Relaxed structures from a DFT study of Ga on Al's site at the 1/2⟨110⟩ edge dislocation in Al (Fm-3m)

They can include metastable forms and reference structures, such as a clean host or a free molecule. Learned potentials proposed many of the starting structures, and made any amorphous part.

The defect in the dipole's cell (Al743Ga), relaxed in PBEsol with the first 504 atoms held:
744
Lattice="44.2214 0 0 0.0733 27.8419 2.4589 0 0 9.8355" pbc="T T T"
Al 5.705 1.381 0.748
Al 17.616 1.38 0.744
Al 8.663 1.494 0.717
Al 11.652 1.538 0.703
Al 14.649 1.497 0.713
Al 41.128 0.952 0.814
Al 44.054 1.094 0.795
Al 2.763 1.239 0.775
Al 20.571 1.227 0.774
Al 29.549 7.71 0.784
Al 32.38 7.662 0.786
Al 35.214 7.672 0.785
Al 38.047 7.735 0.78
Al 26.724 7.805 0.781
Al 40.875 7.838 0.775
Al 23.913 7.932 0.781
Al 43.688 7.966 0.775
Al 2.254 8.104 0.787
Al 21.132 8.079 0.795
Al 18.395 8.247 0.841
Al 4.997 8.258 0.827
Al 7.69 8.405 0.917
Al 15.707 8.394 0.939
Al 10.361 8.413 1.019
Al 13.035 8.398 1.031
Al 7.086 3.719 1.524
Al 16.238 3.718 1.517
Al 10.112 3.793 1.476
Al 13.195 3.79 1.47
Al 39.597 3.172 1.621
Al 42.499 3.298 1.605
Al 1.188 3.435 1.587
Al 22.164 3.411 1.589
Al 4.118 3.578 1.564
Al 19.221 3.568 1.561
Al 30.992 10.008 1.591
Al 33.796 9.988 1.591
Al 36.602 10.023 1.591
Al 28.193 10.083 1.593
Al 39.405 10.11 1.591
Al 25.406 10.202 1.598
Al 42.198 10.234 1.595
Al 0.751 10.38 1.605
Al 22.637 10.352 1.61
Al 3.505 10.539 1.625
Al 19.889 10.521 1.634
Al 41.995 17.297 1.618
Al 0.529 17.454 1.637
Al 3.306 17.599 1.646
Al 20.097 17.596 1.641
Al 6.101 17.719 1.649
Al 17.312 17.719 1.646
Al 8.904 17.8 1.65
Al 11.71 17.828 1.65
Al 14.514 17.8 1.649
Al 6.241 10.697 1.658
Al 17.155 10.689 1.668
Al 8.977 10.79 1.696
Al 11.7 10.8 1.716
Al 14.421 10.78 1.704
Al 11.655 6.036 2.095
Al 8.524 6.027 2.199
Al 14.783 6.018 2.173
Al 5.454 5.922 2.335
Al 17.883 5.912 2.322
Al 32.364 5.342 2.441
Al 29.497 5.393 2.436
Al 35.23 5.352 2.439
Al 38.097 5.42 2.431
Al 26.625 5.492 2.425
Al 40.967 5.527 2.42
Al 23.745 5.62 2.411
Al 43.842 5.652 2.407
Al 2.512 5.784 2.388
Al 20.845 5.761 2.386
Al 37.968 12.394 2.403
Al 40.745 12.508 2.413
Al 43.51 12.657 2.426
Al 2.047 12.819 2.445
Al 21.346 12.799 2.448
Al 1.468 26.739 2.443
Al 4.394 26.88 2.424
Al 19.069 26.879 2.423
Al 7.321 27.003 2.404
Al 16.133 27.007 2.401
Al 4.802 12.976 2.467
Al 18.598 12.964 2.473
Al 7.563 13.094 2.491
Al 10.326 13.146 2.512
Al 13.083 13.143 2.515
Al 15.841 13.085 2.497
Al 43.249 19.729 2.456
Al 1.818 19.867 2.466
Al 4.633 19.992 2.464
Al 18.784 19.995 2.46
Al 7.463 20.091 2.46
Al 10.297 20.148 2.455
Al 13.13 20.15 2.454
Al 15.961 20.096 2.456
Al 42.76 26.595 2.463
Al 1.297 1.166 3.244
Al 4.233 1.311 3.221
Al 19.095 1.305 3.219
Al 7.181 1.444 3.191
Al 16.135 1.446 3.186
Al 10.153 1.526 3.166
Al 13.155 1.528 3.164
Al 30.964 7.679 3.245
Al 33.797 7.66 3.245
Al 36.631 7.697 3.241
Al 28.135 7.753 3.241
Al 39.463 7.782 3.236
Al 25.316 7.866 3.239
Al 42.284 7.9 3.233
Al 0.865 8.034 3.237
Al 22.517 8.003 3.244
Al 42.077 14.936 3.246
Al 42.591 1.023 3.263
Al 3.632 8.179 3.261
Al 19.757 8.16 3.271
Al 6.349 8.34 3.325
Al 17.047 8.333 3.343
Al 0.611 15.098 3.266
Al 20.027 15.244 3.281
Al 3.373 15.255 3.282
Al 6.145 15.385 3.292
Al 17.263 15.379 3.293
Al 8.927 15.467 3.3
Al 11.709 15.494 3.305
Al 14.488 15.464 3.302
Al 0.233 22.114 3.297
Al 3.112 22.243 3.283
Al 5.983 22.359 3.272
Al 8.851 22.444 3.263
Al 14.583 22.448 3.261
Al 17.453 22.364 3.269
Al 11.717 22.477 3.258
Al 9.027 8.428 3.433
Al 11.697 8.394 3.499
Al 14.37 8.41 3.452
Al 11.652 3.796 3.923
Al 2.65 3.506 4.036
Al 20.697 3.488 4.035
Al 17.735 3.647 4
Al 5.596 3.651 4.005
Al 8.59 3.769 3.958
Al 14.726 3.768 3.95
Al 32.394 9.991 4.05
Al 35.199 9.999 4.049
Al 38.005 10.061 4.05
Al 38.147 3.118 4.088
Al 41.047 3.233 4.072
Al 23.627 3.337 4.059
Al 43.952 3.366 4.055
Al 29.592 10.04 4.051
Al 26.798 10.138 4.054
Al 40.803 10.168 4.051
Al 24.019 10.274 4.062
Al 43.587 10.305 4.057
Al 21.261 10.434 4.079
Al 2.13 10.458 4.072
Al 4.874 10.62 4.099
Al 18.521 10.609 4.109
Al 15.787 10.747 4.146
Al 7.609 10.757 4.136
Al 43.371 17.377 4.088
Al 1.915 17.529 4.102
Al 4.702 17.663 4.107
Al 18.706 17.662 4.103
Al 7.502 17.765 4.108
Al 10.307 17.821 4.109
Al 13.113 17.821 4.108
Al 15.914 17.766 4.107
Al 42.873 24.327 4.119
Al 1.567 24.467 4.101
Al 4.472 24.598 4.084
Al 18.979 24.6 4.082
Al 7.372 24.71 4.068
Al 16.072 24.715 4.065
Al 10.271 24.779 4.057
Al 13.17 24.782 4.056
Al 10.341 10.801 4.169
Al 13.059 10.794 4.173
Al 10.096 6.039 4.586
Al 13.213 6.032 4.57
Al 6.968 5.985 4.738
Al 16.353 5.978 4.715
Al 19.376 5.836 4.822
Al 3.973 5.853 4.828
Al 11.724 27.094 4.846
Al 33.797 5.339 4.899
Al 28.062 5.438 4.89
Al 30.931 5.361 4.898
Al 36.663 5.38 4.894
Al 39.532 5.47 4.885
Al 25.187 5.554 4.878
Al 42.403 5.588 4.873
Al 1.063 5.718 4.858
Al 22.299 5.689 4.859
Al 39.358 12.445 4.867
Al 42.129 12.58 4.878
Al 0.669 12.738 4.894
Al 22.72 12.714 4.894
Al 3.424 12.899 4.914
Al 19.973 12.884 4.919
Al 6.181 13.042 4.938
Al 17.221 13.032 4.944
Al 0.419 19.799 4.922
Al 3.223 19.931 4.925
Al 6.047 20.046 4.921
Al 17.374 20.05 4.917
Al 8.88 20.126 4.916
Al 14.546 20.129 4.914
Al 11.713 20.156 4.913
Al 41.292 26.522 4.933
Al 44.226 26.667 4.911
Al 2.931 26.811 4.892
Al 20.538 26.804 4.893
Al 5.857 26.946 4.872
Al 17.601 26.947 4.871
Al 8.787 27.05 4.854
Al 14.664 27.054 4.852
Al 8.945 13.128 4.961
Al 14.462 13.121 4.967
Al 11.705 13.151 4.976
Al 8.663 1.494 5.635
Al 11.652 1.538 5.621
Al 14.649 1.497 5.631
Al 41.128 0.952 5.732
Al 44.054 1.094 5.713
Al 2.763 1.239 5.692
Al 20.571 1.227 5.692
Al 5.705 1.381 5.666
Al 17.616 1.38 5.662
Al 29.549 7.71 5.702
Al 32.38 7.662 5.704
Al 35.214 7.672 5.702
Al 38.047 7.735 5.698
Al 26.724 7.805 5.698
Al 40.875 7.838 5.693
Al 23.913 7.932 5.698
Al 43.688 7.966 5.693
Al 2.254 8.104 5.704
Al 21.132 8.079 5.712
Al 4.997 8.258 5.745
Al 40.7 14.858 5.694
Al 43.454 15.017 5.716
Al 1.99 15.178 5.734
Al 21.405 15.164 5.73
Al 4.758 15.325 5.746
Al 18.647 15.317 5.747
Al 1.674 22.179 5.749
Al 4.548 22.304 5.736
Al 18.89 22.308 5.734
Al 7.418 22.407 5.726
Al 16.018 22.412 5.723
Al 10.284 22.468 5.719
Al 13.15 22.47 5.718
Al 18.395 8.247 5.759
Al 7.69 8.405 5.835
Al 7.536 15.433 5.756
Al 15.876 15.428 5.757
Al 10.318 15.488 5.762
Al 13.099 15.486 5.763
Al 43.008 22.048 5.767
Al 10.361 8.413 5.937
Al 13.035 8.397 5.948
Al 15.707 8.394 5.856
Al 7.086 3.719 6.442
Al 16.238 3.718 6.435
Al 10.112 3.792 6.393
Al 13.195 3.789 6.388
Al 39.597 3.172 6.539
Al 42.499 3.298 6.522
Al 1.188 3.435 6.505
Al 22.164 3.411 6.507
Al 4.118 3.578 6.481
Al 19.221 3.568 6.479
Al 30.992 10.008 6.509
Al 33.796 9.988 6.508
Al 36.602 10.023 6.508
Al 28.193 10.083 6.511
Al 39.405 10.11 6.509
Al 25.406 10.202 6.516
Al 42.198 10.234 6.512
Al 0.751 10.38 6.522
Al 22.637 10.352 6.528
Al 3.505 10.539 6.543
Al 41.995 17.297 6.536
Al 5.922 24.658 6.534
Al 17.525 24.662 6.532
Al 8.822 24.752 6.52
Al 11.72 24.79 6.514
Al 14.621 24.756 6.518
Al 19.889 10.521 6.552
Al 6.241 10.697 6.576
Al 17.155 10.689 6.586
Al 8.977 10.79 6.614
Al 11.7 10.8 6.634
Al 14.421 10.78 6.622
Al 0.529 17.454 6.555
Al 3.306 17.599 6.564
Al 20.097 17.596 6.559
Al 6.101 17.719 6.567
Al 17.312 17.719 6.564
Al 8.904 17.8 6.567
Al 11.71 17.828 6.567
Al 14.514 17.8 6.566
Al 0.112 24.398 6.568
Al 3.02 24.534 6.551
Al 11.655 6.036 7.013
Al 8.525 6.027 7.116
Al 14.782 6.018 7.09
Al 17.883 5.912 7.24
Al 38.097 5.42 7.349
Al 26.625 5.492 7.343
Al 40.967 5.527 7.338
Al 23.745 5.62 7.328
Al 43.842 5.652 7.325
Al 2.512 5.784 7.306
Al 20.845 5.761 7.304
Al 5.454 5.922 7.253
Al 37.968 12.394 7.321
Al 40.745 12.508 7.331
Al 43.51 12.657 7.344
Al 4.394 26.88 7.342
Al 19.069 26.879 7.341
Al 7.321 27.003 7.321
Al 16.133 27.007 7.319
Al 10.255 27.081 7.307
Al 13.195 27.084 7.307
Al 32.364 5.342 7.358
Al 29.497 5.393 7.354
Al 35.23 5.352 7.356
Al 2.047 12.819 7.362
Al 21.346 12.799 7.365
Al 4.802 12.976 7.385
Al 18.598 12.964 7.391
Al 7.563 13.094 7.408
Al 10.326 13.146 7.43
Al 13.083 13.143 7.433
Al 15.841 13.085 7.415
Al 43.249 19.729 7.374
Al 1.818 19.867 7.383
Al 4.633 19.992 7.382
Al 18.784 19.995 7.377
Al 7.463 20.091 7.377
Al 10.297 20.148 7.373
Al 13.13 20.15 7.372
Al 15.961 20.096 7.374
Al 42.76 26.595 7.38
Al 1.468 26.739 7.361
Al 4.233 1.311 8.139
Al 19.095 1.305 8.136
Al 7.181 1.444 8.108
Al 16.135 1.446 8.104
Al 10.153 1.526 8.083
Al 13.154 1.528 8.081
Al 42.591 1.023 8.18
Al 1.297 1.166 8.161
Al 30.964 7.68 8.162
Al 33.797 7.66 8.162
Al 36.631 7.697 8.159
Al 28.135 7.753 8.158
Al 39.463 7.782 8.153
Al 25.316 7.866 8.156
Al 42.284 7.9 8.15
Al 0.865 8.034 8.155
Al 22.518 8.003 8.161
Al 3.632 8.179 8.178
Al 19.757 8.159 8.188
Al 6.349 8.34 8.242
Al 42.077 14.936 8.164
Al 0.611 15.098 8.184
Al 20.027 15.244 8.198
Al 3.373 15.255 8.199
Al 6.145 15.385 8.21
Al 17.263 15.379 8.211
Al 8.927 15.467 8.218
Al 11.709 15.494 8.223
Al 14.488 15.464 8.22
Al 0.233 22.114 8.215
Al 3.112 22.243 8.201
Al 5.983 22.359 8.19
Al 8.851 22.444 8.18
Al 14.583 22.448 8.178
Al 17.453 22.364 8.187
Al 11.717 22.477 8.176
Al 17.047 8.334 8.26
Al 9.026 8.428 8.35
Al 11.697 8.394 8.416
Al 14.37 8.41 8.369
Al 11.652 3.796 8.841
Al 17.735 3.647 8.917
Al 5.597 3.651 8.922
Al 8.59 3.769 8.875
Al 14.726 3.768 8.867
Al 38.147 3.118 9.005
Al 41.047 3.233 8.989
Al 23.627 3.337 8.976
Al 43.952 3.366 8.972
Al 2.649 3.506 8.953
Al 20.697 3.488 8.953
Al 29.592 10.04 8.968
Al 32.394 9.991 8.967
Al 35.199 9.999 8.967
Al 26.798 10.138 8.971
Al 38.005 10.061 8.967
Al 40.803 10.168 8.969
Al 24.019 10.274 8.979
Al 43.587 10.305 8.975
Al 21.261 10.434 8.996
Al 2.13 10.458 8.99
Al 4.874 10.62 9.017
Al 18.522 10.609 9.026
Al 43.371 17.377 9.005
Al 1.915 17.529 9.019
Al 4.702 17.663 9.024
Al 18.706 17.662 9.021
Al 7.502 17.765 9.025
Al 10.307 17.821 9.026
Al 13.113 17.821 9.025
Al 15.914 17.766 9.024
Al 42.874 24.327 9.037
Al 1.567 24.467 9.018
Al 4.472 24.598 9.001
Al 18.979 24.6 8.999
Al 7.372 24.71 8.985
Al 16.072 24.715 8.983
Al 10.271 24.779 8.975
Al 13.17 24.782 8.974
Al 15.787 10.747 9.063
Al 7.609 10.757 9.053
Al 10.341 10.801 9.086
Al 13.059 10.794 9.09
Al 10.095 6.039 9.503
Al 13.213 6.032 9.488
Al 16.352 5.978 9.631
Al 19.376 5.836 9.739
Al 3.973 5.853 9.745
Al 6.968 5.985 9.654
Al 33.797 5.339 9.816
Al 28.062 5.438 9.807
Al 30.931 5.361 9.815
Al 36.663 5.38 9.811
Al 39.532 5.47 9.802
Al 25.187 5.554 9.795
Al 42.403 5.588 9.79
Al 1.063 5.718 9.775
Al 22.299 5.689 9.777
Al 39.358 12.445 9.784
Al 42.129 12.58 9.795
Al 0.669 12.738 9.811
Al 22.72 12.714 9.812
Al 3.424 12.899 9.832
Al 19.973 12.884 9.837
Al 0.419 19.799 9.839
Al 3.223 19.932 9.842
Al 6.047 20.046 9.838
Al 17.374 20.05 9.834
Al 8.88 20.126 9.833
Al 14.546 20.129 9.831
Al 11.713 20.156 9.83
Al 44.226 26.667 9.828
Al 2.931 26.811 9.81
Al 20.538 26.804 9.81
Al 5.857 26.946 9.79
Al 17.601 26.948 9.788
Al 8.787 27.05 9.771
Al 11.724 27.094 9.764
Al 14.664 27.054 9.77
Al 6.181 13.042 9.855
Al 17.221 13.032 9.861
Al 8.945 13.128 9.878
Al 14.462 13.122 9.884
Al 11.705 13.151 9.893
Al 41.292 26.522 9.85
Al 40.7 14.858 10.611
Al 43.454 15.017 10.633
Al 21.405 15.164 10.648
Al 7.418 22.407 10.643
Al 16.018 22.412 10.64
Al 10.284 22.468 10.636
Al 13.15 22.47 10.635
Al 1.99 15.178 10.651
Al 4.758 15.325 10.664
Al 18.647 15.317 10.664
Al 7.536 15.433 10.673
Al 15.876 15.428 10.674
Al 10.318 15.488 10.68
Al 13.099 15.486 10.681
Al 43.008 22.048 10.684
Al 1.674 22.179 10.666
Al 4.548 22.304 10.654
Al 18.89 22.308 10.651
Al 17.525 24.662 11.449
Al 8.822 24.751 11.437
Al 11.72 24.79 11.431
Al 14.621 24.756 11.435
Al 0.112 24.398 11.485
Al 3.02 24.534 11.468
Al 5.922 24.658 11.452
Al 10.255 27.081 12.225
Al 13.195 27.084 12.224
Al 32.328 0.724 0.848
Al 35.269 0.741 0.848
Al 29.393 0.792 0.837
Al 38.203 0.828 0.834
Al 26.455 0.92 0.818
Al 23.516 1.07 0.797
Al 31.076 17.028 1.532
Al 33.798 17.008 1.526
Al 33.798 3.026 1.642
Al 27.996 3.138 1.626
Al 30.899 3.051 1.639
Al 36.697 3.074 1.635
Al 25.085 3.266 1.609
Al 36.523 17.029 1.551
Al 28.343 17.108 1.569
Al 39.257 17.136 1.588
Al 25.61 17.273 1.603
Al 22.863 17.443 1.628
Al 32.468 19.403 2.217
Al 35.136 19.388 2.241
Al 29.789 19.418 2.284
Al 37.803 19.423 2.341
Al 32.405 12.326 2.394
Al 35.186 12.331 2.396
Al 29.627 12.377 2.4
Al 26.855 12.482 2.41
Al 24.096 12.63 2.425
Al 27.104 19.548 2.391
Al 40.5 19.578 2.422
Al 24.37 19.716 2.442
Al 22.007 26.727 2.444
Al 21.592 19.865 2.458
Al 30.882 26.296 2.521
Al 33.88 26.276 2.533
Al 36.869 26.337 2.52
Al 27.909 26.418 2.496
Al 39.821 26.452 2.488
Al 24.952 26.571 2.467
Al 22.044 1.148 3.245
Al 31.039 14.687 3.189
Al 33.796 14.663 3.184
Al 36.557 14.693 3.2
Al 28.281 14.769 3.211
Al 39.321 14.788 3.223
Al 25.527 14.91 3.235
Al 33.799 0.721 3.309
Al 30.86 0.75 3.302
Al 36.737 0.777 3.301
Al 27.924 0.85 3.287
Al 39.666 0.887 3.283
Al 24.986 0.993 3.267
Al 22.78 15.08 3.26
Al 26.139 21.961 3.34
Al 41.552 21.98 3.324
Al 23.215 22.108 3.299
Al 20.328 22.245 3.282
Al 38.576 21.845 3.403
Al 29.171 21.825 3.458
Al 32.362 21.776 3.595
Al 35.475 21.774 3.562
Al 32.438 17.019 3.985
Al 35.158 17.011 3.995
Al 29.712 17.062 4.007
Al 37.891 17.07 4.028
Al 26.977 17.186 4.045
Al 32.349 3.029 4.101
Al 35.247 3.041 4.099
Al 29.448 3.088 4.093
Al 26.542 3.199 4.077
Al 40.625 17.215 4.063
Al 24.24 17.36 4.075
Al 21.483 17.522 4.095
Al 39.932 24.183 4.148
Al 24.823 24.309 4.124
Al 21.893 24.46 4.101
Al 30.814 24.028 4.203
Al 33.904 24.019 4.23
Al 36.953 24.06 4.196
Al 27.786 24.152 4.158
Al 31.122 19.413 4.692
Al 33.798 19.41 4.673
Al 36.467 19.385 4.747
Al 28.448 19.463 4.806
Al 39.146 19.496 4.847
Al 31.015 12.344 4.856
Al 33.795 12.321 4.853
Al 28.24 12.423 4.863
Al 36.577 12.355 4.858
Al 25.474 12.552 4.875
Al 25.742 19.635 4.88
Al 41.869 19.656 4.902
Al 22.986 19.793 4.911
Al 20.191 19.933 4.919
Al 26.429 26.492 4.939
Al 23.479 26.649 4.914
Al 32.378 26.277 4.988
Al 35.38 26.297 4.988
Al 29.394 26.35 4.966
Al 38.347 26.388 4.963
Al 32.418 14.668 5.643
Al 35.175 14.671 5.65
Al 26.455 0.919 5.735
Al 23.516 1.069 5.715
Al 29.66 14.72 5.658
Al 37.939 14.733 5.671
Al 26.902 14.833 5.682
Al 24.154 14.994 5.707
Al 21.769 22.178 5.748
Al 32.329 0.724 5.767
Al 35.269 0.74 5.766
Al 29.391 0.793 5.755
Al 38.202 0.827 5.751
Al 27.636 21.886 5.84
Al 40.078 21.911 5.812
Al 24.67 22.036 5.771
Al 37.034 21.796 5.939
Al 30.768 21.792 6
Al 33.902 21.777 6.056
Al 33.795 17.013 6.445
Al 27.995 3.139 6.544
Al 25.086 3.265 6.527
Al 31.077 17.032 6.451
Al 36.522 17.03 6.469
Al 28.344 17.111 6.486
Al 39.257 17.136 6.506
Al 25.61 17.272 6.52
Al 22.864 17.442 6.545
Al 20.435 24.532 6.55
Al 33.798 3.026 6.56
Al 30.899 3.05 6.557
Al 36.697 3.073 6.553
Al 29.29 24.08 6.634
Al 38.448 24.114 6.629
Al 26.301 24.23 6.598
Al 41.408 24.255 6.591
Al 23.355 24.386 6.57
Al 32.352 24.02 6.68
Al 35.433 24.027 6.676
Al 32.453 19.423 7.128
Al 29.787 19.414 7.211
Al 35.127 19.394 7.156
Al 32.405 12.326 7.312
Al 35.186 12.332 7.314
Al 29.627 12.377 7.318
Al 26.855 12.482 7.327
Al 24.095 12.63 7.343
Al 37.8 19.423 7.259
Al 27.099 19.546 7.306
Al 40.499 19.578 7.339
Al 24.368 19.716 7.358
Al 21.592 19.865 7.376
Al 30.88 26.307 7.438
Al 36.866 26.334 7.437
Al 27.91 26.416 7.413
Al 39.821 26.452 7.406
Al 24.953 26.57 7.385
Al 22.008 26.727 7.362
Al 33.881 26.275 7.452
Al 31.04 14.688 8.107
Al 33.795 14.665 8.103
Al 36.556 14.694 8.118
Al 28.281 14.769 8.129
Al 39.32 14.789 8.141
Al 30.86 0.748 8.222
Al 33.799 0.721 8.227
Al 36.737 0.777 8.219
Al 27.924 0.852 8.204
Al 39.666 0.886 8.201
Al 24.986 0.993 8.184
Al 22.045 1.148 8.163
Al 25.527 14.91 8.153
Al 22.78 15.079 8.178
Al 41.552 21.98 8.242
Al 23.214 22.108 8.217
Al 20.328 22.245 8.199
Al 38.576 21.845 8.322
Al 26.134 21.96 8.251
Al 29.154 21.822 8.36
Al 32.361 21.787 8.512
Al 35.47 21.777 8.468
Al 32.436 17.025 8.903
Al 35.155 17.015 8.912
Al 29.712 17.058 8.927
Al 37.889 17.071 8.946
Al 32.348 3.03 9.019
Al 35.247 3.041 9.017
Al 29.448 3.088 9.01
Al 26.541 3.199 8.995
Al 26.976 17.184 8.962
Al 40.625 17.216 8.981
Al 24.238 17.358 8.993
Al 21.483 17.521 9.012
Al 24.824 24.308 9.041
Al 21.892 24.46 9.018
Al 30.81 24.041 9.111
Al 36.95 24.059 9.111
Al 27.79 24.15 9.076
Al 39.933 24.183 9.066
Al 33.9 24.017 9.153
Al 31.117 19.426 9.627
Al 33.789 19.42 9.587
Al 36.462 19.387 9.663
Al 28.44 19.457 9.719
Al 31.015 12.344 9.773
Al 33.795 12.321 9.771
Al 28.239 12.422 9.781
Al 36.578 12.355 9.776
Al 25.474 12.552 9.793
Al 39.144 19.495 9.764
Al 25.738 19.633 9.798
Al 41.868 19.656 9.82
Al 22.984 19.793 9.829
Al 20.19 19.932 9.836
Al 23.479 26.649 9.831
Al 32.377 26.276 9.908
Al 35.379 26.297 9.907
Al 29.393 26.352 9.888
Al 38.347 26.387 9.88
Al 26.43 26.492 9.857
Al 29.66 14.717 10.576
Al 32.417 14.668 10.56
Al 35.176 14.67 10.567
Al 37.939 14.732 10.588
Al 26.902 14.833 10.6
Al 24.154 14.995 10.625
Al 40.078 21.91 10.73
Al 24.668 22.036 10.691
Al 21.768 22.178 10.666
Al 27.613 21.879 10.75
Ga 30.749 21.816 10.902
Al 37.031 21.797 10.855
Al 33.936 21.773 10.982
Al 38.448 24.113 11.545
Al 26.298 24.231 11.517
Al 41.408 24.256 11.508
Al 23.354 24.386 11.487
Al 20.434 24.532 11.468
Al 32.36 24.009 11.598
Al 35.443 24.033 11.598
Al 29.276 24.079 11.557
